Relaxed structures: ZnS0.6875Te0.3125/ZnSe on ZnSe(110)

Each layer is strained to the substrate's lattice, and an alloy is one quasirandom cell.

Bulk ZnS0.6875Te0.3125, strained in its (110) plane (11 S, 5 Te and 16 Zn atoms), relaxed in r2SCAN+rVV10:
32
Lattice="7.9861 0 0 0 11.294 0 0 0 7.8746" pbc="T T T"
Zn 3.856 0.14 0.998
S 1.996 4.243 1.035
S 5.996 4.241 1.033
Zn 0.007 5.557 1.006
Te 5.98 9.885 1.031
Zn 0.148 0.015 1.15
Zn 3.999 5.463 1.128
S 2.007 9.886 1.053
Zn 2.011 8.295 2.83
S 0.018 1.574 2.895
S 3.967 1.555 2.932
Zn 5.996 2.844 2.93
Zn 1.983 2.871 2.948
S 0.024 6.928 2.935
S 3.957 6.921 2.926
Zn 5.964 8.141 2.944
Zn 7.973 0.178 4.719
Zn 3.972 5.489 4.762
Zn 3.974 0.288 4.937
S 1.99 4.238 4.867
S 5.991 4.24 4.869
Zn 0.023 5.588 4.908
Te 1.996 9.89 4.886
Te 5.966 9.886 4.872
Te 0.013 1.536 6.911
S 3.964 1.572 6.929
Zn 2.124 3.031 6.89
Zn 5.85 2.994 6.904
S 0.059 6.904 6.919
Te 3.977 6.953 6.9
Zn 6.189 8.301 6.891
Zn 1.85 8.468 7.053

A superlattice of the two layers (22 S, 32 Se, 10 Te and 64 Zn atoms), relaxed in r2SCAN:
128
Lattice="7.9861 0 0 0 11.294 0 0 0 31.7212" pbc="T T T"
Zn 0.146 0.036 1.041
S 1.995 4.236 0.998
S 5.992 4.237 1.009
Zn 0.005 5.534 1.044
Zn 3.994 5.512 0.963
S 2.001 9.876 1.013
Te 5.985 9.873 0.966
Zn 3.851 0.06 1.132
S 0.015 1.579 2.815
S 3.957 6.908 2.83
Zn 2.003 8.285 2.784
Zn 1.988 2.878 2.928
Zn 5.982 2.859 2.92
S 0.022 6.919 2.946
Zn 5.969 8.136 2.885
S 3.966 1.559 2.97
Zn 7.966 0.177 4.643
Zn 3.972 5.502 4.697
S 1.991 4.243 4.845
S 5.987 4.247 4.85
Te 1.991 9.889 4.835
Te 5.963 9.878 4.826
Zn 3.972 0.28 4.949
Zn 0.022 5.586 4.902
Te 3.975 6.956 6.848
Te 0.007 1.524 6.853
S 3.962 1.571 6.917
Zn 2.115 3.021 6.862
Zn 5.85 2.991 6.875
S 0.051 6.914 6.897
Zn 6.184 8.315 6.868
Zn 1.847 8.468 7.001
Zn 3.853 0.13 8.838
Zn 0.004 5.559 8.846
S 1.993 4.247 8.873
S 5.994 4.247 8.865
S 2.003 9.883 8.875
Te 5.976 9.877 8.906
Zn 0.143 0.015 8.979
Zn 3.998 5.475 8.96
S 0.017 1.573 10.732
Zn 2.011 8.293 10.657
S 3.964 1.559 10.754
Zn 5.992 2.844 10.751
Zn 1.981 2.879 10.787
S 0.024 6.927 10.774
S 3.955 6.918 10.775
Zn 5.964 8.141 10.835
Zn 7.965 0.165 12.55
Zn 3.975 5.5 12.628
Zn 3.982 0.268 12.729
S 1.989 4.241 12.716
S 5.989 4.248 12.673
Zn 0.011 5.592 12.742
Te 1.996 9.888 12.699
Te 5.969 9.874 12.778
S 3.997 1.532 14.709
Zn 2.135 2.953 14.688
Zn 5.85 2.974 14.661
S 0.01 6.955 14.728
Te 7.981 1.507 14.756
Te 4.002 6.974 14.773
Zn 1.847 8.413 14.835
Zn 6.167 8.403 14.895
Zn 4.001 0.077 16.61
Zn 0.008 5.668 16.695
Se 1.996 4.234 16.784
Se 6 4.237 16.774
Se 2.009 9.897 16.775
Se 5.979 9.893 16.809
Zn 3.998 5.588 16.948
Zn 7.981 11.272 16.858
Se 3.999 1.4 18.7
Se 0.004 7.072 18.72
Se 0.005 1.403 18.831
Zn 1.995 2.807 18.764
Zn 6.003 2.812 18.763
Zn 2.004 8.49 18.785
Zn 5.987 8.484 18.801
Se 3.994 7.079 18.854
Zn 3.998 0.012 20.733
Zn 0.006 5.653 20.73
Se 1.999 4.231 20.759
Se 5.995 4.233 20.763
Zn 3.995 5.638 20.816
Se 2.003 9.888 20.789
Se 5.993 9.892 20.787
Zn 0.006 11.292 20.818
Se 3.997 1.417 22.747
Se 0.007 7.051 22.748
Se 0.005 1.423 22.795
Zn 2.001 2.83 22.763
Zn 5.994 2.832 22.773
Se 3.996 7.056 22.798
Zn 2.002 8.47 22.783
Zn 5.994 8.461 22.763
Se 5.992 9.891 24.738
Zn 0.006 0 24.779
Zn 3.995 0.01 24.758
Se 1.999 4.23 24.768
Se 5.993 4.233 24.782
Zn 0.006 5.647 24.759
Zn 3.994 5.64 24.783
Se 2.002 9.884 24.781
Zn 5.99 8.475 26.716
Se 3.998 1.406 26.775
Se 7.985 1.409 26.772
Zn 1.998 2.81 26.76
Zn 5.992 2.827 26.789
Se 0.001 7.062 26.76
Se 3.995 7.064 26.763
Zn 1.999 8.477 26.784
Se 1.995 4.226 28.747
Zn 3.979 5.637 28.74
Se 5.988 9.891 28.698
Zn 0.003 0.013 28.777
Zn 3.99 0.019 28.801
Se 5.99 4.232 28.797
Zn 0.013 5.643 28.756
Se 1.997 9.887 28.791
Zn 5.985 8.368 30.593
Se 3.96 7.015 30.743
Se 0.022 1.447 30.758
Se 3.967 1.449 30.811
Zn 5.995 2.849 30.838
Zn 1.987 2.894 30.795
Se 0.032 7.015 30.782
Zn 2.002 8.51 30.811
